Relaxed surfaces of Zr3N (P6322)

Miller indices refer to the conventional cell with roughly a = 5.5 Å, c = 5.2 Å. A slab's termination, or an adsorbate's site, needn't be the most stable one. Unless it was free, the lattice is the bulk crystal's, which may come from another functional.

A (11-21) slab (20 N and 60 Zr atoms), relaxed in LDA with the first 26 atoms held:
80
Lattice="7.6009 0 0 -2.9944 14.904 0 0 0 27.2507" pbc="T T F"
Zr 0.709 1.588 11.416
Zr 4.686 6.444 11.416
Zr -0.788 9.04 11.416
Zr 3.189 13.896 11.416
N 6.718 2.798 12.4
N 5.221 10.25 12.4
Zr 3.092 1.524 13.384
Zr 5.218 4.121 13.384
Zr 1.594 8.976 13.384
Zr 3.721 11.573 13.384
Zr -0.44 6.586 13.495
Zr -1.937 14.038 13.495
N 4.952 6.32 13.625
N 3.455 13.772 13.625
Zr 6.275 1.086 13.756
Zr 4.778 8.538 13.756
Zr 0.617 3.551 13.866
Zr 2.743 6.148 13.866
Zr -0.88 11.003 13.866
Zr 1.246 13.6 13.866
N 1.152 7.358 14.85
N -0.346 14.81 14.85
Zr 1.149 1.228 15.834
Zr 5.126 6.084 15.834
Zr -0.348 8.68 15.834
Zr 3.629 13.536 15.834
Zr 7.067 2.515 8.643
N -0.648 4.712 8.611
Zr 3.601 7.325 8.646
Zr -1.882 9.865 8.649
N -2.091 11.979 8.619
Zr 2.108 14.712 8.628
Zr 1.532 4.927 8.704
Zr 0.068 12.323 8.705
Zr -2.429 14.143 8.935
N 0.957 1.246 9.016
Zr 2.837 1.949 9.042
Zr 4.778 4.559 9.006
Zr 1.191 9.337 9.034
Zr 3.292 11.866 9.042
Zr -0.88 6.827 9.053
N 3.155 5.674 9.983
N 1.696 13.079 9.963
Zr 5.164 2.011 11.01
Zr -0.471 4.451 10.981
Zr 1.655 7.005 10.952
Zr 3.652 9.439 10.997
Zr -1.952 11.874 10.978
Zr 0.21 14.416 10.962
N 2.927 1.742 11.177
N 1.416 9.211 11.189
Zr 2.736 3.984 11.346
Zr 1.243 11.423 11.344
Zr 3.094 3.67 15.909
Zr 1.594 11.155 15.901
N 0.884 3.41 16.069
N -0.638 10.898 16.067
Zr 0.688 5.638 16.243
Zr -0.835 13.152 16.248
Zr 4.17 0.645 16.267
Zr 6.271 3.212 16.307
Zr 2.677 8.083 16.272
Zr 4.726 10.726 16.284
N 4.655 4.43 17.266
N 3.144 11.909 17.293
Zr 6.549 0.71 18.227
Zr 1.07 3.229 18.221
Zr 3.18 5.752 18.214
N -0.727 8.868 18.205
Zr -0.441 10.848 18.2
Zr 1.697 13.278 18.237
Zr 5 8.063 18.288
Zr 2.716 10.142 18.529
Zr 2.23 0.313 18.586
N 4.391 0.533 18.622
Zr 4.237 2.709 18.561
Zr 6.188 5.127 18.616
Zr 0.754 7.61 18.614
Zr 4.657 12.711 18.621
N 2.87 7.951 18.656

A (11-21) slab (10 N and 30 Zr atoms), relaxed in LDA with the first 16 atoms held:
40
Lattice="7.6009 0 0 1.4972 7.452 0 0 0 26.2667" pbc="T T F"
N 6.181 7.138 11.416
Zr 6.715 3.331 12.4
Zr 4.589 5.928 12.4
Zr 1.057 0.866 12.511
N 2.38 6.1 12.641
Zr 7.772 6.366 12.772
Zr 4.241 1.304 12.882
Zr 2.114 3.901 12.882
N 0.614 2.578 13.866
Zr 6.623 1.368 14.85
Zr 2.646 6.224 14.85
Zr 4.589 3.759 14.961
N 4.415 1.541 15.092
Zr 2.206 1.807 15.222
Zr 7.772 4.197 15.333
Zr 5.646 6.793 15.333
N 2.935 0.358 7.648
Zr 5.091 0.166 7.676
Zr 3.062 2.546 7.683
Zr 1.134 5.076 7.671
Zr 0.78 0.512 8.036
Zr 6.283 3.026 8.039
Zr 4.152 5.632 8.033
N 2.673 4.272 8.972
Zr 1.06 3.047 9.948
Zr 3.166 0.455 10.001
Zr 6.631 5.451 9.996
N 6.449 3.203 10.194
Zr 4.24 3.472 10.314
Zr 6.2 0.996 10.422
Zr 2.206 5.899 10.434
N 4.163 5.448 16.299
Zr 4.483 1.737 17.264
Zr 2.557 4.311 17.261
Zr 8.204 6.555 17.29
N 6.36 1.092 17.562
Zr 5.779 4.679 17.569
Zr 7.946 2.265 17.678
N 7.957 4.418 17.7
Zr 3.77 7.068 17.662

A (10-10) slab (6 N and 18 Zr atoms), relaxed in LDA with the first 8 atoms held:
24
Lattice="5.1812 0 0 0 5.5614 0 0 0 27.8435" pbc="T T F"
N 3.886 2.781 12.316
Zr 2.591 0.969 12.389
Zr 0 4.593 12.389
Zr 0 1.812 13.849
Zr 2.591 3.75 13.849
N 1.295 0 13.922
Zr 2.591 0.843 15.527
Zr 0 4.718 15.527
N 3.886 0 7.744
Zr 5.054 1.721 7.654
Zr 2.718 3.84 7.654
N 1.295 2.781 9.001
Zr 2.508 0.964 9.084
Zr 0.082 4.598 9.084
Zr 0.003 1.96 10.72
Zr 2.588 3.601 10.72
N 3.886 0 17.105
Zr 0.038 1.796 17.219
Zr 2.553 3.765 17.219
Zr 2.643 0.963 18.673
Zr 5.129 4.598 18.673
N 1.295 2.781 18.846
Zr 0.054 1.709 20.226
Zr 2.537 3.852 20.226

A (20-21) slab (20 N and 60 Zr atoms), relaxed in LDA:
80
Lattice="5.5614 0 0 0 22.854 0 0 0 25.919" pbc="T T F"
Zr 3.725 22.84 7.868
Zr 1.613 8.328 8.024
Zr 4.503 19.874 8.103
Zr 0.861 5.411 8.489
Zr 3.793 16.921 8.471
N 2.759 21.078 8.512
N 5.472 9.341 8.588
Zr 1.773 2.235 8.749
N 2.612 6.558 8.728
Zr 4.682 13.876 8.667
N 5.551 18.082 8.726
Zr 3.872 10.633 8.99
Zr 0.891 22.079 9.119
Zr 1.826 19.191 9.227
Zr 4.471 7.599 9.282
Zr 3.464 4.714 9.602
Zr 0.835 16.229 9.586
Zr 1.981 13.124 10.027
Zr 4.638 1.628 10.188
Zr 1.034 10.122 10.308
N 0.119 14.302 10.475
N 2.796 2.825 10.553
Zr 3.747 21.511 10.557
N 2.863 11.247 10.841
Zr 1.853 7.061 10.87
Zr 4.766 18.554 10.868
Zr 3.851 15.464 11.131
N 0.002 22.646 11.101
Zr 0.969 3.988 11.205
Zr 4.697 12.448 11.325
Zr 1.828 1.001 11.481
Zr 3.653 9.394 11.861
Zr 0.919 20.838 11.986
Zr 4.536 6.298 12.227
Zr 1.891 17.767 12.242
Zr 1.056 14.817 12.401
Zr 3.729 3.34 12.519
N 2.763 7.555 12.798
Zr 1.971 11.732 12.842
N 0.089 18.959 12.851
Zr 4.752 0.334 13.077
N 5.544 4.51 13.121
N 2.87 15.961 13.068
Zr 0.948 8.725 13.4
Zr 3.837 20.102 13.519
Zr 1.755 5.768 13.692
Zr 4.672 17.153 13.677
Zr 3.699 14.081 13.933
Zr 0.872 2.672 14.058
Zr 4.609 11.064 14.438
Zr 1.916 22.472 14.594
Zr 3.75 8.077 14.714
N 2.782 12.274 14.818
Zr 1.07 19.456 14.788
Zr 4.633 5.005 15.049
N 0.082 0.818 15.078
Zr 1.985 16.366 15.051
N 0.015 9.241 15.366
Zr 0.966 13.408 15.362
N 2.9 20.618 15.444
Zr 3.815 1.943 15.611
Zr 1.857 10.438 15.731
Zr 4.761 21.795 15.892
Zr 0.684 7.351 16.317
Zr 3.615 18.691 16.334
Zr 1.69 4.467 16.637
Zr 4.607 15.728 16.692
Zr 3.671 12.841 16.8
Zr 1.092 1.433 16.929
N 5.393 5.508 17.191
Zr 4.554 9.83 17.17
N 2.77 16.837 17.193
N 2.691 2.724 17.331
Zr 1.901 21.043 17.252
Zr 3.642 6.654 17.43
N 5.539 13.841 17.407
Zr 1.012 17.999 17.448
Zr 1.722 15.045 17.816
Zr 4.394 3.737 17.895
Zr 0.944 12.079 18.051

A (11-20) slab (8 N and 24 Zr atoms), relaxed in LDA:
32
Lattice="5.1812 0 0 0 9.6326 0 0 0 26.1228" pbc="T T F"
Zr 0.077 5.142 8.441
Zr 5.156 1.414 8.486
Zr 0.062 8.04 8.568
N 0.657 3.288 8.862
Zr 2.675 3.201 9.337
Zr 2.566 0.019 9.505
Zr 2.584 6.482 9.457
N 3.971 1.61 10.248
N 1.301 8.044 10.348
Zr 0.151 3.186 11.118
Zr 0.013 0.001 11.203
Zr 5.176 6.482 11.249
Zr 2.686 1.732 12.073
Zr 2.624 7.956 12.147
Zr 2.656 4.836 12.223
N 1.323 3.218 13.01
N 3.913 6.414 13.113
Zr 0.066 4.797 13.9
Zr 0.033 1.676 13.976
Zr 0.095 7.901 14.05
Zr 2.585 3.151 14.874
Zr 2.603 9.632 14.92
Zr 2.742 6.446 15.005
N 3.891 1.589 15.775
N 1.381 8.023 15.875
Zr 5.157 9.613 16.617
Zr 5.174 3.151 16.666
Zr 0.084 6.432 16.786
N 3.248 6.345 17.261
Zr 2.653 1.593 17.554
Zr 2.566 8.218 17.637
Zr 2.668 4.491 17.682

A (21-31) slab (12 N and 36 Zr atoms), relaxed in LDA with the first 18 atoms held:
48
Lattice="7.6009 0 0 -2.5719 10.631 0 0 0 25.1876" pbc="T T F"
N 0.614 3.497 10.818
Zr 2.646 7.272 10.935
Zr 5.646 7.937 11.273
Zr 4.589 4.898 11.611
Zr 0.171 5.41 11.871
Zr 6.623 2.547 12.054
N 4.415 2.77 12.249
Zr 2.206 3.059 12.314
N 4.146 6.877 12.535
Zr 1.149 0.02 12.652
Zr 4.149 0.685 12.99
Zr 0.52 8.277 13.328
Zr 3.703 8.79 13.589
Zr 2.554 5.926 13.772
N 0.346 6.149 13.966
Zr 5.738 6.438 14.032
N 0.077 10.256 14.253
Zr 4.681 3.4 14.37
Zr 3.119 0.69 7.796
Zr 6.327 0.98 7.958
Zr 2.486 8.795 8.234
Zr -1.886 9.35 8.504
N 2.366 6.631 8.692
Zr 4.524 6.43 8.786
N 4.69 0.16 9.123
Zr 0.225 6.865 9.076
Zr -0.946 3.943 9.342
Zr 2.09 4.567 9.536
Zr 1.068 1.472 9.903
Zr 4.284 2.111 10.143
Zr 0.532 9.795 10.36
N -1.692 9.989 10.567
Zr 3.695 10.302 10.633
Zr 0.059 4.046 14.693
Zr 6.619 0.971 15.089
Zr 2.219 1.556 15.255
Zr -1.51 9.369 15.454
N 3.893 9.521 15.75
Zr 1.715 9.83 15.677
N 6.16 2.898 16.003
Zr 0.38 6.861 16.037
Zr 3.915 7.481 16.334
N 2.271 6.405 16.525
Zr 2.601 4.401 16.627
Zr 5.777 4.82 16.89
Zr 4.437 2.094 17.17
N 2.342 2.42 17.332
Zr 0.268 2.493 17.341

A (30-31) slab (28 N and 84 Zr atoms), relaxed in LDA:
112
Lattice="5.5614 0 0 0 32.5454 0 0 0 25.7346" pbc="T T F"
Zr 1.642 8.431 7.74
Zr 4.441 24.657 7.697
Zr 1.88 30.246 7.695
N 2.736 25.715 8.148
N 5.478 9.463 8.172
Zr 3.797 10.656 8.417
Zr 1.156 27.073 8.39
Zr 3.953 32.48 8.405
Zr 0.893 5.544 8.483
Zr 0.99 16.306 8.507
Zr 3.691 21.819 8.487
N 2.63 6.704 8.601
N 5.441 22.982 8.603
Zr 4.484 7.768 9.032
Zr 1.74 24.069 9.034
Zr 1.774 2.436 9.125
Zr 1.675 13.311 9.145
Zr 4.583 18.685 9.13
Zr 4.763 29.574 9.092
N 0.008 14.683 9.386
N 2.89 30.87 9.398
Zr 3.475 4.957 9.684
Zr 0.728 21.245 9.68
Zr 3.866 26.67 9.783
Zr 0.907 10.42 9.871
Zr 3.714 15.761 9.857
Zr 1.019 32.09 9.916
N 2.748 11.634 10.105
N 0.118 27.868 10.159
Zr 4.567 12.922 10.374
Zr 1.939 29.138 10.488
Zr 4.634 1.946 10.617
Zr 1.887 18.247 10.633
Zr 1.873 7.455 10.68
Zr 4.691 23.739 10.676
N 0.049 19.489 10.849
N 2.781 3.204 10.851
Zr 1.021 15.336 11.333
Zr 3.785 20.734 11.349
Zr 3.83 31.599 11.263
Zr 0.958 4.464 11.358
Zr 3.584 9.937 11.392
Zr 0.915 26.176 11.398
N 0.048 0.285 11.767
N 2.831 16.547 11.762
Zr 4.65 17.801 12
Zr 1.836 1.56 12.062
Zr 4.557 6.91 12.11
Zr 1.935 12.423 12.087
Zr 1.813 23.17 12.111
Zr 4.782 28.626 12.088
N 2.762 8.193 12.542
N 0.029 24.47 12.541
Zr 3.724 4.009 12.714
Zr 0.993 20.262 12.73
Zr 3.723 14.849 12.867
Zr 0.942 31.118 12.868
Zr 0.943 9.412 13.02
Zr 3.773 25.705 13.004
N 5.543 5.229 13.192
N 2.809 21.497 13.193
Zr 4.716 0.999 13.648
Zr 1.776 6.512 13.624
Zr 2.001 17.342 13.646
Zr 4.593 22.797 13.624
Zr 4.616 11.861 13.673
Zr 1.87 28.166 13.734
N 2.829 13.136 13.967
N 0.05 29.42 13.973
Zr 0.803 3.485 14.343
Zr 3.696 19.791 14.337
Zr 3.739 8.958 14.376
Zr 1.004 25.233 14.386
Zr 3.802 30.631 14.402
Zr 1.05 14.368 14.471
N 0 10.218 14.884
N 2.829 26.478 14.886
Zr 4.654 5.967 15.055
Zr 1.853 11.475 15.118
Zr 1.91 22.228 15.059
Zr 4.668 27.72 15.102
Zr 4.72 16.829 15.247
Zr 1.786 0.5 15.36
N 5.529 1.788 15.629
N 2.899 18.099 15.576
Zr 3.799 13.877 15.818
Zr 3.688 3.002 15.863
Zr 0.933 30.206 15.878
Zr 1.086 19.297 15.952
Zr 0.694 8.465 16.051
Zr 3.509 24.723 16.055
N 0.109 15.097 16.337
N 2.789 31.284 16.349
Zr 4.455 0.111 16.59
Zr 4.555 10.985 16.61
Zr 1.982 16.393 16.643
Zr 1.803 27.282 16.604
Zr 1.703 5.653 16.702
Zr 4.52 21.898 16.7
N 5.411 6.718 17.134
N 2.66 22.985 17.132
Zr 0.91 24.148 17.248
Zr 3.77 29.661 17.227
Zr 1.016 2.765 17.317
Zr 3.673 7.878 17.251
Zr 1.172 13.487 17.329
Zr 3.937 18.894 17.344
N 2.698 3.959 17.563
N 5.517 20.252 17.586
Zr 4.422 4.991 17.994
Zr 4.661 15.721 18.039
Zr 1.66 21.31 18.037

A (11-22) slab (12 N and 36 Zr atoms), relaxed in LDA:
48
Lattice="7.6009 0 0 0 9.6326 0 0 0 25.2234" pbc="T T F"
Zr 1.234 6.533 7.68
Zr 1.47 9.531 7.728
Zr 1.281 3.187 7.781
N 2.988 8.008 7.778
N 6.754 6.419 8.085
Zr 4.576 6.562 8.137
Zr 4.386 0.028 8.278
Zr 4.37 3.148 8.304
Zr 6.918 4.792 9.421
Zr 6.863 1.673 9.49
Zr 6.9 8.075 9.462
N 4.645 1.59 9.767
N 0.869 3.209 9.841
Zr 2.42 1.614 10.066
Zr 2.433 4.808 10.076
Zr 2.5 7.913 10.067
Zr 4.95 0.002 11.307
Zr 4.833 3.123 11.383
Zr 4.878 6.482 11.365
N 2.665 6.403 11.653
N 6.455 8.02 11.655
Zr 0.452 6.497 11.92
Zr 0.344 0.005 12.047
Zr 0.438 3.154 11.97
Zr 2.919 4.821 13.177
Zr 2.811 1.681 13.304
Zr 2.825 7.97 13.253
N 0.599 1.587 13.57
N 4.409 3.204 13.568
Zr 6.031 7.939 13.84
Zr 5.986 1.666 13.859
Zr 5.914 4.819 13.916
Zr 0.83 9.624 15.147
Zr 0.763 3.097 15.156
Zr 0.843 6.43 15.157
N 2.394 8.025 15.382
N 6.219 6.407 15.456
Zr 4.001 6.49 15.734
Zr 3.964 3.259 15.762
Zr 3.946 9.608 15.803
Zr 6.478 4.844 16.945
Zr 6.494 7.964 16.92
N 4.11 1.602 17.138
Zr 6.288 1.746 17.086
N 0.275 3.192 17.445
Zr 1.982 8.003 17.443
Zr 2.029 1.716 17.544
Zr 1.793 4.715 17.495
